Relaxed point defects in TaBO4 (I41/amd)

Each is one defect in a periodic cell, named by the atoms that it adds and removes. Nearby atoms may have rearranged, and its site needn't be the most stable one. Unless it was free, the lattice is the bulk crystal's, which may come from another functional.

One interstitial Ta atom (B16O64Ta17, charge +4, atomic moments summing to 0.8 μB), loosely relaxed in r2SCAN:
97
Lattice="6.223 -6.223 5.4816 6.223 6.223 5.4816 -6.223 -6.223 5.4816" pbc="T T T"
Ta 1.558 0.424 1.372
O 1.093 -1.391 2.415
O -1.142 -1.633 2.475
B -0.055 -1.531 3.44
Ta 3.262 1.616 3.607
O 3.09 -2.687 3.848
O 3.168 -0.451 3.815
O 0.064 -2.645 4.361
O -0.061 -0.409 4.356
Ta 0.039 -4.658 4.768
B 3.11 -1.541 4.807
O -4.43 -4.809 5.227
O 1.968 -4.677 5.213
O 4.16 -4.637 5.15
O -1.947 -4.541 5.176
O 2.033 1.552 5.247
O 4.273 1.593 5.305
O 2 -1.515 5.753
O 4.225 -1.549 5.753
Ta 6.07 4.53 6.122
B 3.061 -4.659 6.168
Ta 0.006 -1.546 6.16
Ta 6.213 -1.509 6.172
B 3.109 1.565 6.236
B -2.456 -4.519 6.408
O 6.066 -3.537 6.523
O -0.019 -5.768 6.576
O 5.797 -5.739 6.588
O 0.007 -3.548 6.581
O 6.214 0.437 6.586
O 6.271 2.649 6.587
O 3.132 -5.768 7.126
O -2.681 -5.737 7.114
O 3.106 -3.547 7.119
O -2.954 -3.536 7.178
O 3.117 0.455 7.162
O 3.083 2.68 7.161
B 5.57 -4.521 7.293
B 0.052 -4.658 7.534
Ta 3.106 -1.546 7.542
B 6.197 1.531 7.546
Ta -2.961 -7.913 7.58
Ta 3.078 -7.767 7.568
O 1.128 -7.745 7.943
O -1.113 -1.55 7.949
O 5.107 -1.569 7.95
O 7.339 -1.573 7.928
O 1.111 -1.515 7.95
O -1.061 -7.818 7.952
O 7.543 -4.807 8.475
O 1.145 -4.677 8.488
O 5.06 -4.542 8.525
O 7.325 1.528 8.479
O 5.095 1.573 8.49
O -1.048 -4.634 8.552
B 0.048 -7.761 8.905
Ta 3.075 -4.658 8.933
B 6.231 -1.565 8.892
B 0.002 -1.542 8.895
Ta 9.267 1.528 8.898
Ta 3.088 1.566 8.904
O 3.044 -8.911 9.348
O 3.12 -6.667 9.33
O 3.047 -2.645 9.341
O 9.305 -2.649 9.339
O 3.174 -0.408 9.346
O 9.322 -0.43 9.322
O 0.029 -8.872 9.845
O 6.29 -2.689 9.836
O 0.012 -6.653 9.861
O 0.022 -2.688 9.854
O -0.057 -0.452 9.887
O 6.214 -0.444 9.853
Ta -0.149 -10.83 10.095
B 3.104 -7.787 10.292
Ta 0.068 -4.695 10.285
Ta 6.247 -4.657 10.28
B 3.166 -1.531 10.262
B 9.286 -1.537 10.278
O 2.01 -4.695 10.704
O 4.24 -4.651 10.693
O 4.228 -7.791 11.234
O 4.253 -1.633 11.226
O 10.395 -1.595 11.231
O 8.206 -1.52 11.241
O 1.996 -7.795 11.256
O 2.016 -1.389 11.286
B 3.138 -4.691 11.638
Ta 6.256 -1.544 11.615
O 6.218 -5.768 12.022
O 6.252 -3.543 12.022
O 3.122 -5.785 12.597
O 3.063 -3.574 12.596
B 6.226 -4.657 12.947
Ta 3.121 -7.731 13.012
O 7.302 -4.671 13.937
O 5.062 -4.63 13.878

One interstitial B atom (B17O64Ta16, charge +3), loosely relaxed in r2SCAN:
97
Lattice="6.223 -6.223 5.4816 6.223 6.223 5.4816 -6.223 -6.223 5.4816" pbc="T T T"
B 1.335 0.217 2.052
O -1.069 -1.565 2.431
O 1.169 -1.189 2.498
B -0.076 -1.502 3.47
Ta 3.213 1.595 3.498
O 3.114 -2.678 3.839
O 3.191 -0.436 3.817
O 0.054 -2.64 4.342
O -0.102 -0.414 4.41
Ta 0.004 -4.672 4.795
B 3.128 -1.541 4.798
O -2.027 -4.72 5.247
O 2.009 -4.68 5.206
O 4.255 -4.715 5.227
O -4.254 -4.566 5.18
O 2.008 1.545 5.194
O 4.256 1.583 5.239
O 2 -1.518 5.738
O 4.233 -1.555 5.757
B -3.165 -4.586 6.115
Ta 6.183 4.564 6.088
B 3.115 -4.675 6.174
Ta 0.006 -1.566 6.173
Ta 6.219 -1.527 6.168
B 3.108 1.557 6.186
O 0.022 -5.788 6.566
O 6.405 -5.792 6.64
O -0.003 -3.561 6.562
O 6.166 -3.538 6.567
O 6.22 0.449 6.582
O 6.278 2.673 6.603
O -3.483 -5.84 7.095
O 3.124 -5.783 7.136
O 3.104 -3.556 7.117
O 3.116 0.447 7.131
O 3.112 2.671 7.126
O -3.105 -3.6 7.157
Ta -2.988 -7.904 7.535
B 0.016 -4.677 7.511
B 6.067 -4.507 7.539
Ta 3.111 -1.558 7.537
Ta 3.115 -7.779 7.552
B 6.232 1.538 7.559
O -1.079 -7.764 7.933
O 1.133 -7.78 7.946
O -1.118 -1.559 7.944
O 1.107 -1.562 7.94
O 7.338 -1.571 7.934
O 5.111 -1.55 7.952
O 7.341 -4.848 8.425
O -1.12 -4.723 8.467
O 1.106 -4.666 8.488
O 5.091 -4.61 8.503
O 7.343 1.532 8.505
O 5.116 1.558 8.508
B 0.038 -7.774 8.906
Ta 3.08 -4.662 8.903
B -0.004 -1.554 8.884
B 6.229 -1.56 8.896
Ta 3.119 1.548 8.899
Ta 9.327 1.51 8.931
O 3.145 -8.895 9.308
O 3.136 -6.668 9.323
O 3.109 -2.677 9.315
O 9.332 -2.678 9.33
O 9.334 -0.46 9.315
O 3.074 -0.445 9.333
O -0.03 -2.702 9.831
O 6.269 -2.699 9.843
O -0.005 -8.883 9.852
O 0.017 -6.661 9.858
O 0.007 -0.454 9.875
O 6.234 -0.455 9.863
Ta -0.004 -10.86 10.213
B 3.123 -7.791 10.276
Ta 0.032 -4.7 10.275
Ta 6.189 -4.664 10.341
B 3.096 -1.572 10.274
B 9.331 -1.554 10.276
O 1.992 -4.688 10.694
O 4.214 -4.664 10.701
O 2 -7.803 11.229
O 4.227 -7.813 11.243
O 4.233 -1.558 11.233
O 8.236 -1.556 11.237
O 10.455 -1.555 11.222
O 1.989 -1.635 11.255
B 3.104 -4.706 11.647
Ta 6.266 -1.549 11.622
O 6.214 -5.774 12.071
O 6.214 -3.548 12.063
O 3.112 -5.802 12.606
O 3.093 -3.59 12.62
Ta 3.111 -7.784 13
B 6.22 -4.665 13.018
O 5.103 -4.658 13.971
O 7.328 -4.659 13.965

One interstitial B atom (B17O64Ta16, charge +2, atomic moments summing to 0.8 μB), loosely relaxed in r2SCAN:
97
Lattice="6.223 -6.223 5.4816 6.223 6.223 5.4816 -6.223 -6.223 5.4816" pbc="T T T"
B 1.326 0.227 2.053
O -1.076 -1.566 2.436
O 1.152 -1.169 2.5
B -0.085 -1.498 3.473
Ta 3.209 1.592 3.498
O 3.119 -2.686 3.846
O 3.181 -0.431 3.831
O 0.051 -2.639 4.341
O -0.108 -0.414 4.414
Ta 0.01 -4.679 4.794
B 3.128 -1.543 4.789
O -2.03 -4.72 5.248
O 2.01 -4.675 5.204
O 4.259 -4.713 5.229
O -4.255 -4.561 5.176
O 2.009 1.544 5.197
O 4.254 1.585 5.236
O 2.002 -1.523 5.739
O 4.232 -1.557 5.757
B -3.17 -4.582 6.116
Ta 6.186 4.567 6.089
B 3.116 -4.674 6.169
Ta 0.009 -1.567 6.174
Ta 6.22 -1.527 6.168
B 3.11 1.556 6.181
O 0.03 -5.777 6.565
O 6.394 -5.782 6.639
O -0.003 -3.557 6.562
O 6.164 -3.532 6.57
O 6.215 0.445 6.582
O 6.275 2.671 6.602
O -3.501 -5.821 7.09
O 3.123 -5.78 7.135
O 3.105 -3.555 7.114
O 3.118 0.444 7.127
O 3.115 2.668 7.125
O -3.104 -3.592 7.154
Ta -3.009 -7.881 7.537
Ta 3.11 -7.78 7.539
B 0.017 -4.675 7.513
B 6.06 -4.505 7.537
Ta 3.112 -1.558 7.535
B 6.229 1.537 7.557
O -1.057 -7.769 7.933
O -1.113 -1.56 7.944
O 1.11 -1.565 7.943
O 7.334 -1.568 7.937
O 1.144 -7.785 7.95
O 5.109 -1.551 7.957
O 7.333 -4.839 8.429
O -1.113 -4.722 8.47
O 1.11 -4.662 8.488
O 5.085 -4.609 8.5
O 7.332 1.524 8.505
O 5.111 1.558 8.507
B 0.042 -7.778 8.904
Ta 3.08 -4.665 8.904
B -0.002 -1.555 8.888
B 6.228 -1.561 8.902
Ta 3.12 1.547 8.897
Ta 9.331 1.528 8.917
O 3.148 -8.896 9.308
O 3.137 -6.672 9.322
O 3.111 -2.677 9.314
O 9.329 -2.673 9.33
O 9.334 -0.459 9.314
O 3.076 -0.446 9.332
O -0.031 -2.699 9.833
O 6.267 -2.705 9.841
O 0.006 -8.886 9.856
O 0.027 -6.669 9.862
O 0.009 -0.454 9.873
O 6.228 -0.455 9.867
Ta -0.008 -10.859 10.21
B 3.125 -7.793 10.277
Ta 0.03 -4.7 10.275
Ta 6.19 -4.66 10.344
B 3.097 -1.572 10.282
B 9.328 -1.549 10.275
O 2 -4.694 10.691
O 4.217 -4.676 10.697
O 2.003 -7.807 11.231
O 4.229 -7.815 11.245
O 1.982 -1.627 11.24
O 4.238 -1.563 11.226
O 8.239 -1.555 11.238
O 10.454 -1.549 11.221
B 3.108 -4.71 11.649
Ta 6.25 -1.554 11.634
O 6.22 -5.783 12.071
O 6.227 -3.562 12.062
O 3.115 -5.813 12.602
O 3.1 -3.61 12.62
Ta 3.112 -7.779 13.014
B 6.228 -4.673 13.017
O 5.117 -4.672 13.972
O 7.337 -4.665 13.964

O in place of one Ta atom (B16O65Ta15, charge +1, atomic moments summing to 1.7 μB), loosely relaxed in r2SCAN:
96
Lattice="6.223 -6.223 5.4816 6.223 6.223 5.4816 -6.223 -6.223 5.4816" pbc="T T T"
O -1.106 -1.569 2.468
O 1.108 -1.569 2.468
B 0 -1.557 3.441
Ta 3.105 1.541 3.426
O 3.1 -2.681 3.82
O 3.118 -0.454 3.828
O 0 -2.679 4.397
O 0 -0.449 4.388
B 3.11 -1.569 4.789
Ta 0 -4.685 4.861
O -4.246 -4.651 5.239
O -2.01 -4.68 5.209
O 2.011 -4.68 5.21
O 4.246 -4.651 5.24
O 2.015 1.543 5.212
O 4.261 1.527 5.219
O 1.987 -1.574 5.75
O 6.223 -0.911 5.689
O 4.167 -1.61 5.759
B -3.112 -4.672 6.178
B 3.112 -4.672 6.179
Ta -0.001 -1.554 6.176
B 3.123 1.543 6.177
Ta 6.223 4.733 6.172
O 6.224 0.201 6.351
O 0.001 -5.794 6.603
O 6.223 -5.795 6.598
O 0.001 -3.57 6.599
O 6.223 2.643 6.596
O 6.222 -3.549 6.686
O -3.113 -5.793 7.128
O 3.113 -5.793 7.128
O -3.09 -3.578 7.145
O 3.09 -3.577 7.146
O 3.13 0.445 7.135
O 3.121 2.66 7.12
Ta -3.113 -7.788 7.533
Ta 3.115 -7.788 7.533
B 0.001 -4.682 7.537
Ta 3.169 -1.564 7.51
B 6.223 -4.721 7.575
B 6.223 1.961 7.782
O -1.113 -7.812 7.937
O 1.115 -7.812 7.937
O -1.118 -1.539 7.945
O 1.118 -1.539 7.945
O 5.075 -1.545 8.078
O 7.372 -1.547 8.077
O -1.103 -4.685 8.505
O 1.105 -4.686 8.505
O 5.108 -4.692 8.507
O 7.338 -4.692 8.508
O 5.115 1.614 8.503
O 7.332 1.615 8.503
B 0 -7.993 8.845
Ta 3.12 -4.682 8.909
B 6.224 -1.55 8.906
B 0 -1.492 8.881
Ta 3.073 1.549 8.911
Ta 9.374 1.55 8.91
O 3.124 -8.905 9.301
O 3.106 -6.677 9.309
O 3.098 -2.684 9.328
O 9.35 -2.684 9.329
O 3.111 -0.441 9.328
O 9.337 -0.441 9.329
O 0 -9.022 9.735
O 0 -6.702 9.814
O 6.223 -2.679 9.888
O 0 -2.633 9.865
O 0 -0.417 9.866
O 6.224 -0.425 9.893
Ta 0 -4.528 10.217
Ta 0 -10.831 10.275
B 3.114 -7.791 10.27
Ta 6.222 -4.671 10.301
B 3.109 -1.562 10.274
B 9.338 -1.562 10.274
O 1.963 -4.696 10.7
O 4.208 -4.68 10.694
O 2.056 -7.833 11.24
O 4.235 -7.797 11.231
O 1.988 -1.566 11.235
O 4.22 -1.562 11.235
O 8.226 -1.562 11.235
O 10.458 -1.566 11.235
Ta 6.223 -1.571 11.639
B 3.1 -4.68 11.659
O 6.224 -5.787 12.047
O 6.224 -3.57 12.073
O 3.092 -5.778 12.616
O 3.103 -3.563 12.602
Ta 3.054 -7.787 12.992
B 6.224 -4.697 13.017
O 5.102 -4.722 13.961
O 7.344 -4.722 13.961

O in place of one Ta atom (B16O65Ta15, charge -1), loosely relaxed in r2SCAN:
96
Lattice="6.223 -6.223 5.4816 6.223 6.223 5.4816 -6.223 -6.223 5.4816" pbc="T T T"
O 1.116 -1.56 2.45
O -1.115 -1.56 2.459
B -0.005 -1.56 3.404
Ta 3.122 1.607 3.425
O 3.044 -2.668 3.839
O 3.044 -0.451 3.839
O 0.016 -2.667 4.376
O 0.017 -0.452 4.376
B 2.706 -1.56 4.56
Ta 0.006 -4.666 4.803
O -4.21 -4.687 5.191
O -1.995 -4.673 5.21
O 1.998 -4.661 5.223
O 4.215 -4.653 5.199
O 1.998 1.541 5.223
O 4.214 1.531 5.2
O 2.018 -1.56 5.742
O 4.448 -1.558 5.989
Ta 6.208 4.664 6.132
B -3.118 -4.675 6.162
B 3.121 -4.657 6.157
Ta -0.089 -1.559 6.165
B 3.12 1.538 6.158
O -0.002 -5.777 6.591
O 6.235 -5.804 6.595
O 6.238 -3.634 6.608
O 0.003 -3.549 6.57
O 5.582 -1.563 6.638
O 6.241 0.515 6.608
O 6.234 2.687 6.594
O -3.118 -5.787 7.122
O 3.119 -5.766 7.118
O -3.108 -3.57 7.113
O 3.139 -3.523 7.118
O 3.138 0.405 7.12
O 3.121 2.647 7.117
Ta -3.103 -7.782 7.486
Ta 3.105 -7.782 7.523
B 0 -4.656 7.546
B 6.224 -4.695 7.554
Ta 2.965 -1.559 7.596
B 6.225 1.577 7.551
O -1.142 -7.783 7.945
O 1.116 -7.783 7.944
O -1.163 -1.561 7.928
O 1.067 -1.561 7.952
O 5.127 -1.561 8.006
O 7.431 -1.561 8.106
O -1.126 -4.651 8.474
O 5.109 -4.683 8.522
O 7.341 -4.686 8.526
O 1.132 -4.625 8.469
O 5.109 1.565 8.52
O 7.341 1.569 8.525
Ta 3.107 -4.693 8.908
B -0.095 -1.56 8.932
Ta 9.345 1.497 8.907
Ta 3.106 1.574 8.908
B -0.006 -7.783 8.982
B 6.401 -1.56 8.981
O 3.115 -8.897 9.294
O 3.115 -6.668 9.294
O 3.128 -2.662 9.314
O 9.353 -2.687 9.337
O 3.128 -0.457 9.314
O 9.351 -0.433 9.335
O -0.01 -8.962 9.754
O -0.011 -6.603 9.752
O -0.039 -2.678 9.865
O 6.228 -2.674 9.895
O -0.039 -0.441 9.864
O 6.228 -0.446 9.894
Ta 0 -10.76 10.285
B 3.08 -7.782 10.285
Ta 0.001 -4.807 10.288
Ta 6.229 -4.678 10.286
B 3.119 -1.559 10.282
B 9.34 -1.559 10.26
O 2.013 -4.655 10.673
O 4.227 -4.67 10.692
O 2.042 -7.782 11.213
O 4.264 -7.782 11.177
O 2.009 -1.559 11.215
O 4.232 -1.559 11.224
O 8.215 -1.559 11.23
O 10.431 -1.558 11.244
B 3.105 -4.667 11.644
Ta 6.231 -1.559 11.69
O 6.227 -5.794 12.052
O 6.221 -3.565 12.071
O 3.114 -5.772 12.595
O 3.105 -3.554 12.603
Ta 2.973 -7.783 12.925
B 6.222 -4.686 13.027
O 5.096 -4.691 13.955
O 7.355 -4.716 13.95

O in place of one Ta atom (B16O65Ta15, charge -3), loosely relaxed in r2SCAN:
96
Lattice="6.223 -6.223 5.4816 6.223 6.223 5.4816 -6.223 -6.223 5.4816" pbc="T T T"
O -1.122 -1.57 2.477
O 1.127 -1.571 2.491
B -0.003 -1.567 3.419
Ta 3.146 1.591 3.437
O 3.094 -0.44 3.844
O 3.16 -2.663 3.886
O 0.004 -2.677 4.389
O -0.012 -0.455 4.387
Ta 0.011 -4.671 4.783
B 3.053 -1.543 4.777
O -4.176 -4.726 5.186
O -1.977 -4.66 5.216
O 2.009 -4.66 5.218
O 4.237 -4.65 5.232
O 1.995 1.567 5.226
O 4.208 1.559 5.228
O 1.967 -1.551 5.747
O 4.147 -1.22 5.855
Ta 6.213 4.643 6.13
B -3.098 -4.68 6.17
B 3.125 -4.641 6.167
Ta -0.069 -1.563 6.178
B 3.1 1.573 6.175
O 5.328 -1.994 6.454
O 6.217 -5.883 6.61
O 0.011 -5.788 6.574
O 6.456 -3.708 6.622
O 0.013 -3.562 6.573
O 6.237 0.51 6.618
O 6.24 2.73 6.612
O -3.096 -5.792 7.127
O 3.116 -5.754 7.12
O -3.11 -3.575 7.118
O 3.121 -3.509 7.11
O 3.111 2.692 7.12
O 3.043 0.482 7.166
Ta -3.112 -7.779 7.542
Ta 3.108 -7.762 7.528
B 6.286 -4.752 7.529
B 6.238 1.579 7.512
B 0.01 -4.664 7.558
Ta 2.982 -1.518 7.568
O -1.125 -7.786 7.93
O 1.121 -7.801 7.936
O -1.167 -1.566 7.929
O 5.055 -1.648 7.88
O 1.061 -1.557 7.963
O 7.412 -1.551 8.082
O 7.364 -4.769 8.548
O -1.121 -4.658 8.476
O 5.125 -4.678 8.491
O 1.143 -4.64 8.474
O 5.109 1.589 8.506
O 7.352 1.579 8.522
Ta 3.109 -4.657 8.903
B -0.091 -1.567 8.932
B 6.305 -1.573 8.866
Ta 9.368 1.526 8.916
Ta 3.116 1.59 8.912
B -0.003 -7.796 8.982
O 3.115 -8.882 9.304
O 3.122 -6.649 9.297
O 3.096 -2.658 9.322
O 9.341 -2.68 9.334
O 3.148 -0.45 9.316
O 9.354 -0.421 9.332
O -0.003 -6.604 9.726
O -0.042 -8.97 9.768
O 6.145 -0.455 9.83
O -0.041 -2.687 9.865
O 6.201 -2.682 9.851
O -0.038 -0.442 9.862
Ta 0.03 -10.772 10.338
B 3.095 -7.764 10.29
Ta 6.227 -4.682 10.273
B 3.113 -1.558 10.288
B 9.333 -1.55 10.254
Ta 0.006 -4.843 10.359
O 4.231 -4.656 10.691
O 2.022 -4.645 10.684
O 2.047 -7.766 11.204
O 4.266 -7.777 11.188
O 4.223 -1.57 11.236
O 2.01 -1.544 11.235
O 8.2 -1.536 11.213
O 10.419 -1.549 11.243
B 3.11 -4.659 11.651
Ta 6.216 -1.564 11.654
O 6.234 -5.783 12.06
O 6.223 -3.56 12.062
O 3.119 -5.761 12.599
O 3.108 -3.545 12.618
Ta 2.951 -7.776 12.925
B 6.222 -4.677 13.039
O 5.094 -4.694 13.954
O 7.345 -4.676 13.977

O in place of one Ta atom (B16O65Ta15, charge -5), loosely relaxed in r2SCAN:
96
Lattice="6.223 -6.223 5.4816 6.223 6.223 5.4816 -6.223 -6.223 5.4816" pbc="T T T"
O -1.114 -1.565 2.489
O 1.113 -1.594 2.456
B 0.011 -1.563 3.429
Ta 3.13 1.609 3.418
O 2.915 -0.38 3.731
O 3.11 -2.618 3.82
O 0.023 -2.67 4.393
O 0.029 -0.441 4.383
B 2.993 -1.438 4.703
Ta 0.013 -4.661 4.808
O -4.193 -4.661 5.205
O -1.974 -4.655 5.223
O 2.007 -4.659 5.226
O 4.215 -4.733 5.246
O 4.204 1.533 5.207
O 1.996 1.566 5.231
O 4.21 -1.098 5.435
O 1.995 -1.563 5.729
O 4.388 -2.386 6.027
Ta 6.221 4.656 6.126
B -3.1 -4.652 6.16
B 3.101 -4.705 6.197
Ta 0.019 -1.553 6.22
B 3.115 1.534 6.179
O 6.238 -5.867 6.629
O 0.023 -5.778 6.61
O 6.323 -3.654 6.626
O 0.011 -3.567 6.59
O 6.249 0.502 6.619
O 6.211 2.72 6.612
O -3.109 -5.767 7.093
O 3.103 -5.829 7.137
O -3.096 -3.555 7.121
O 3.098 0.442 7.148
O 3.137 2.656 7.122
O 3.005 -3.652 7.206
Ta -3.111 -7.766 7.512
B 6.254 -4.706 7.527
Ta 3.324 -1.611 7.471
B 6.236 1.566 7.521
Ta 3.126 -7.805 7.552
B 0.008 -4.66 7.577
O 1.137 -7.805 7.936
O -1.125 -7.744 7.948
O 1.134 -1.564 7.941
O -1.112 -1.548 7.948
O 7.419 -1.551 8.096
O 5.05 -1.449 8.171
O -1.132 -4.662 8.484
O 5.11 -4.686 8.514
O 7.348 -4.681 8.533
O 1.12 -4.649 8.515
O 5.123 1.563 8.527
O 7.36 1.59 8.522
Ta 3.089 -4.683 8.932
B 0.014 -1.558 8.91
B 6.251 -1.526 8.866
Ta 3.103 1.518 8.911
Ta 9.367 1.549 8.937
B 0.026 -7.78 8.988
O 3.145 -8.91 9.316
O 3.139 -6.676 9.319
O 3.115 -2.669 9.326
O 9.366 -2.674 9.345
O 9.356 -0.419 9.347
O 3.079 -0.41 9.376
O 0.008 -8.965 9.735
O 0.08 -6.59 9.722
O 0.001 -2.684 9.872
O 6.23 -2.671 9.895
O 0.02 -0.436 9.877
O 6.287 -0.417 9.922
B 3.145 -7.792 10.316
Ta 6.231 -4.662 10.283
B 3.114 -1.548 10.255
B 9.349 -1.548 10.267
Ta 0.017 -10.728 10.369
Ta 0.005 -4.839 10.364
O 4.239 -4.669 10.712
O 2.026 -4.646 10.712
O 2.08 -7.78 11.217
O 4.308 -7.777 11.213
O 2.021 -1.58 11.239
O 8.231 -1.572 11.236
O 10.442 -1.558 11.247
O 4.243 -1.546 11.224
B 3.123 -4.659 11.667
Ta 6.24 -1.551 11.667
O 6.233 -5.763 12.063
O 6.215 -3.548 12.086
O 3.124 -5.753 12.622
O 3.133 -3.543 12.614
Ta 2.953 -7.763 12.95
B 6.227 -4.672 13.054
O 5.096 -4.688 13.975
O 7.353 -4.68 13.97

O in place of one Ta atom (B16O65Ta15, charge +2, atomic moments summing to 0.9 μB), loosely relaxed in r2SCAN:
96
Lattice="6.223 -6.223 5.4816 6.223 6.223 5.4816 -6.223 -6.223 5.4816" pbc="T T T"
O -1.108 -1.568 2.473
O 1.109 -1.568 2.472
B 0.001 -1.554 3.443
Ta 3.102 1.541 3.427
O 3.097 -2.684 3.821
O 3.119 -0.456 3.829
O 0.002 -2.678 4.399
O 0.003 -0.447 4.391
B 3.102 -1.57 4.784
Ta 0 -4.686 4.86
O -4.247 -4.654 5.238
O -2.011 -4.683 5.21
O 2.012 -4.683 5.21
O 4.247 -4.653 5.24
O 2.016 1.543 5.213
O 4.26 1.526 5.218
O 6.201 -0.904 5.687
O 1.992 -1.573 5.751
O 4.169 -1.615 5.753
B -3.115 -4.675 6.176
B 3.114 -4.675 6.179
Ta 0.004 -1.555 6.177
B 3.125 1.543 6.176
Ta 6.223 4.731 6.175
O 6.213 0.2 6.352
O 0 -5.795 6.603
O 6.223 -5.796 6.598
O 0.001 -3.568 6.597
O 6.223 2.646 6.595
O 6.224 -3.549 6.685
O -3.113 -5.792 7.128
O 3.113 -5.793 7.129
O -3.098 -3.572 7.136
O 3.095 -3.574 7.14
O 3.134 0.44 7.131
O 3.121 2.658 7.121
Ta -3.114 -7.79 7.53
Ta 3.115 -7.789 7.532
B 0 -4.68 7.535
Ta 3.163 -1.565 7.521
B 6.223 -4.722 7.576
B 6.223 1.964 7.782
O -1.114 -7.812 7.939
O 1.115 -7.81 7.942
O -1.115 -1.539 7.947
O 1.12 -1.539 7.947
O 5.073 -1.545 8.079
O 7.378 -1.544 8.079
O -1.106 -4.678 8.501
O 1.105 -4.682 8.503
O 5.107 -4.692 8.507
O 7.339 -4.691 8.507
O 5.115 1.617 8.504
O 7.332 1.615 8.502
B -0.001 -7.988 8.846
Ta 3.121 -4.681 8.909
B 0.002 -1.492 8.884
B 6.225 -1.549 8.904
Ta 3.077 1.547 8.91
Ta 9.369 1.549 8.91
O 3.129 -8.907 9.307
O 3.11 -6.679 9.314
O 3.093 -2.685 9.33
O 9.354 -2.685 9.329
O 3.11 -0.443 9.33
O 9.34 -0.442 9.33
O -0.001 -9.02 9.736
O -0.007 -6.698 9.813
O 6.225 -2.679 9.884
O 0.001 -2.63 9.865
O 0.001 -0.416 9.867
O 6.224 -0.425 9.889
Ta -0.001 -4.52 10.214
Ta -0.001 -10.842 10.274
B 3.129 -7.794 10.268
Ta 6.223 -4.669 10.3
B 3.109 -1.565 10.277
B 9.339 -1.564 10.277
O 1.961 -4.698 10.7
O 4.207 -4.678 10.695
O 2.056 -7.83 11.229
O 4.24 -7.794 11.234
O 1.989 -1.566 11.235
O 4.222 -1.564 11.234
O 8.226 -1.563 11.234
O 10.458 -1.567 11.236
Ta 6.224 -1.57 11.636
B 3.097 -4.68 11.656
O 6.224 -5.785 12.051
O 6.224 -3.568 12.073
O 3.088 -5.785 12.61
O 3.101 -3.566 12.602
Ta 3.067 -7.789 13.003
B 6.224 -4.693 13.017
O 5.101 -4.719 13.96
O 7.345 -4.719 13.961

O in place of one Ta atom (B16O65Ta15, charge -2, atomic moments summing to 0.9 μB), loosely relaxed in r2SCAN:
96
Lattice="6.223 -6.223 5.4816 6.223 6.223 5.4816 -6.223 -6.223 5.4816" pbc="T T T"
O -1.124 -1.56 2.473
O 1.123 -1.56 2.463
B -0.005 -1.56 3.404
Ta 3.133 1.604 3.427
O 3.052 -2.669 3.842
O 3.052 -0.45 3.841
O 0.014 -2.667 4.381
O 0.015 -0.453 4.38
B 2.73 -1.559 4.571
Ta 0.008 -4.666 4.796
O -4.199 -4.7 5.193
O -1.99 -4.671 5.209
O 1.998 -4.664 5.222
O 4.212 -4.655 5.209
O 1.998 1.544 5.222
O 4.212 1.534 5.209
O 2.015 -1.559 5.74
O 4.38 -1.557 5.984
Ta 6.207 4.664 6.123
B -3.112 -4.676 6.163
B 3.117 -4.658 6.162
Ta -0.087 -1.56 6.169
B 3.116 1.538 6.162
O 6.23 -5.859 6.602
O -0.001 -5.778 6.589
O 6.264 -3.664 6.61
O 0.007 -3.552 6.572
O 5.554 -1.56 6.609
O 6.264 0.545 6.61
O 6.229 2.74 6.602
O -3.11 -5.789 7.121
O 3.117 -5.773 7.116
O -3.109 -3.571 7.112
O 3.121 -3.535 7.127
O 3.12 0.416 7.129
O 3.117 2.654 7.115
Ta -3.105 -7.783 7.492
Ta 3.105 -7.782 7.527
B 6.237 -4.722 7.524
B 6.237 1.603 7.523
B 0 -4.659 7.556
Ta 2.985 -1.56 7.589
O -1.145 -7.783 7.942
O 1.117 -7.784 7.946
O -1.164 -1.56 7.925
O 1.071 -1.561 7.948
O 5.123 -1.561 7.994
O 7.429 -1.561 8.103
O -1.13 -4.651 8.475
O 5.113 -4.699 8.512
O 7.348 -4.71 8.522
O 1.133 -4.637 8.476
O 5.113 1.58 8.512
O 7.348 1.592 8.522
Ta 3.104 -4.692 8.903
B -0.091 -1.56 8.929
Ta 9.357 1.499 8.909
Ta 3.104 1.574 8.904
B -0.01 -7.783 8.993
B 6.372 -1.56 8.952
O 3.112 -8.898 9.298
O 3.112 -6.667 9.298
O 3.134 -2.662 9.314
O 9.35 -2.688 9.336
O 3.133 -0.457 9.314
O 9.349 -0.432 9.335
O -0.023 -8.966 9.752
O -0.023 -6.6 9.75
O -0.035 -2.68 9.856
O 6.22 -2.675 9.886
O -0.035 -0.439 9.856
O 6.22 -0.444 9.885
Ta 0.005 -10.752 10.328
B 3.08 -7.782 10.286
Ta 0.006 -4.814 10.329
Ta 6.231 -4.677 10.277
B 3.123 -1.559 10.28
B 9.337 -1.559 10.259
O 4.232 -4.672 10.691
O 2.024 -4.643 10.674
O 2.042 -7.782 11.211
O 4.264 -7.782 11.178
O 2.015 -1.559 11.215
O 4.234 -1.559 11.224
O 8.211 -1.559 11.226
O 10.424 -1.559 11.242
B 3.111 -4.666 11.645
Ta 6.231 -1.56 11.689
O 6.23 -5.791 12.054
O 6.221 -3.565 12.07
O 3.114 -5.772 12.594
O 3.113 -3.553 12.602
Ta 2.96 -7.783 12.923
B 6.223 -4.683 13.037
O 5.093 -4.691 13.956
O 7.356 -4.704 13.958
